Relaxed surfaces of Ni2Pb2Bi4In (Pmn21)

Miller indices refer to the conventional cell with roughly a = 4.0 Å, b = 10.2 Å, c = 12.3 Å. A slab's termination, or an adsorbate's site, needn't be the most stable one. Unless it was free, the lattice is the bulk crystal's, which may come from another functional.

A (001) slab (8 Bi, 2 In, 4 Ni and 4 Pb atoms), relaxed in r2SCAN with the first 7 atoms held:
18
Lattice="4.0184 0 0 0 10.396 0 0 0 24.8849" pbc="T T F"
In 0 7.81 10.077
Bi 2.009 4.682 10.292
Pb 2.009 9.98 11.268
Bi 0 2.274 11.547
Bi 0 7.222 13.338
Pb 2.009 4.606 13.772
Bi 2.009 9.825 14.71
Bi 2.009 3.039 7.255
Pb 0 5.658 7.721
Bi 0 0.618 8.565
Ni 0 3.317 9.064
Ni 2.009 1.929 9.779
Ni 2.009 7.033 15.098
Ni 0 8.421 15.811
In 2.009 2.584 16.203
Bi 0 5.695 16.391
Pb 0 0.298 17.336
Bi 2.009 8.023 17.633

A (013) slab (24 Bi, 6 In, 12 Ni and 12 Pb atoms), relaxed in r2SCAN with the first 33 atoms held:
54
Lattice="4.0184 0 0 0 33.4948 0 0 0 30.4945" pbc="T T F"
Bi 0 15.003 11.571
Bi 2.009 32.822 11.99
Bi 2.009 4.587 12.128
Bi 0 29.897 12.318
In 2.009 9.648 12.531
In 0 26.42 12.541
Pb 0 7.193 12.849
Ni 2.009 14.196 13.183
Pb 0 1.604 13.349
Ni 0 32.319 13.722
Bi 2.009 16.927 13.798
Bi 0 12.482 13.872
Ni 2.009 30.761 13.874
Ni 0 15.237 14.353
Pb 2.009 28.006 14.441
Pb 2.009 22.089 14.813
Bi 0 24.683 15.362
Bi 2.009 33.109 15.392
Bi 0 30.409 15.682
Bi 2.009 9.007 15.782
Bi 2.009 14.267 15.919
Bi 0 6.082 16.11
In 0 2.605 16.332
In 2.009 19.328 16.322
Pb 0 16.873 16.64
Ni 2.009 23.876 16.974
Pb 0 11.284 17.14
Ni 0 8.504 17.513
Bi 2.009 26.607 17.589
Ni 2.009 6.946 17.665
Bi 0 22.162 17.663
Ni 0 24.917 18.144
Pb 2.009 4.191 18.233
Pb 2.009 2.955 7.244
Bi 0 5.51 7.829
In 2.009 0.085 8.804
Ni 2.009 4.578 9.416
Bi 0 2.803 9.933
Bi 2.009 7.25 9.989
Ni 0 5.568 10.6
Pb 2.009 12.46 11.084
Bi 2.009 9.28 19.188
Bi 0 6.621 19.475
Bi 2.009 18.748 19.563
Bi 2.009 24.057 19.76
Bi 0 15.636 19.901
In 0 12.11 20.207
Pb 0 26.642 20.196
Pb 0 20.87 21.042
Ni 0 18.123 21.226
Ni 2.009 16.61 21.399
Pb 2.009 13.936 22.008
Bi 2.009 18.896 22.929
Bi 0 16.297 23.239

A (012) slab (16 Bi, 4 In, 8 Ni and 8 Pb atoms), relaxed in r2SCAN with the first 15 atoms held:
36
Lattice="4.0184 0 0 0 24.1148 0 0 0 27.2964" pbc="T T F"
Bi 0 18.872 11.26
Bi 2.009 21.811 11.396
Bi 2.009 2.87 12.359
Pb 2.009 10.768 12.496
Ni 2.009 19.48 12.932
Ni 0 21.043 13.027
Pb 2.009 16.67 13.06
Pb 0 23.847 13.096
Bi 0 13.244 13.447
Pb 0 5.33 13.481
In 2.009 7.804 13.553
Bi 0 18.848 14.662
Bi 2.009 21.56 14.8
Ni 2.009 12.193 14.912
Bi 0 10.393 15.323
Pb 2.009 2.032 7.274
Bi 0 4.462 8.259
In 2.009 23.068 8.364
Ni 2.009 3.278 9.677
Bi 0 1.442 9.908
Bi 2.009 5.826 10.664
In 0 15.276 10.88
Ni 0 4.068 11.003
Bi 2.009 14.816 15.989
Ni 0 13.013 16.182
In 0 0.019 16.281
Bi 0 3.594 16.512
Bi 2.009 6.717 16.671
Bi 2.009 11.915 17.667
Ni 2.009 4.324 18.146
Ni 0 5.843 18.213
Pb 2.009 1.589 18.326
Pb 0 8.581 18.472
Pb 0 14.377 18.527
Bi 0 3.722 19.913
Bi 2.009 6.339 20.019

A (011) slab (16 Bi, 4 In, 8 Ni and 8 Pb atoms), relaxed in r2SCAN with the first 16 atoms held:
36
Lattice="4.0184 0 0 0 16.0403 0 0 0 29.4386" pbc="T T F"
Ni 0 0.645 11.503
Bi 2.009 2.397 11.812
Bi 0 6.649 11.929
Pb 0 11.885 12.09
Bi 2.009 15.091 12.424
Bi 2.009 9.166 12.95
Pb 0 1.006 14.292
Pb 2.009 6.466 15.147
In 2.009 3.319 15.172
In 0 11.357 15.192
Bi 0 14.526 16.64
Bi 0 8.492 16.857
Pb 2.009 11.856 17.617
Bi 2.009 1.218 17.733
Bi 0 5.183 17.694
Ni 2.009 7.019 17.896
In 0 4.595 7.141
Pb 2.009 15.881 7.29
In 2.009 12.63 7.357
Bi 0 7.808 8.739
Bi 0 1.825 8.969
Pb 2.009 5.205 9.661
Bi 0 14.518 9.654
Bi 2.009 10.478 9.778
Ni 2.009 0.32 9.989
Ni 2.009 7.816 10.535
Ni 0 9.264 11.118
Ni 2.009 14.528 18.407
Ni 0 15.966 18.969
Ni 0 7.366 19.363
Bi 2.009 9.131 19.771
Bi 0 13.394 19.87
Pb 0 2.439 20.057
Bi 2.009 5.83 20.395
Bi 2.009 15.843 20.824
Pb 0 7.879 22.024
